Relaxed crystal structures

CoMn2O4 (Fddd), relaxed in r2SCAN+U:
{"group": "Fddd", "origin": 2, "cell": {"a": 8.064, "b": 8.14, "c": 9.296}, "sites": [["Co", "8a", 0.125, 0.125, 0.125], ["Mn", "16d", 0.5, 0.5, 0.5], ["O", "32h", 0.0116, 0.0124, 0.7448]]}
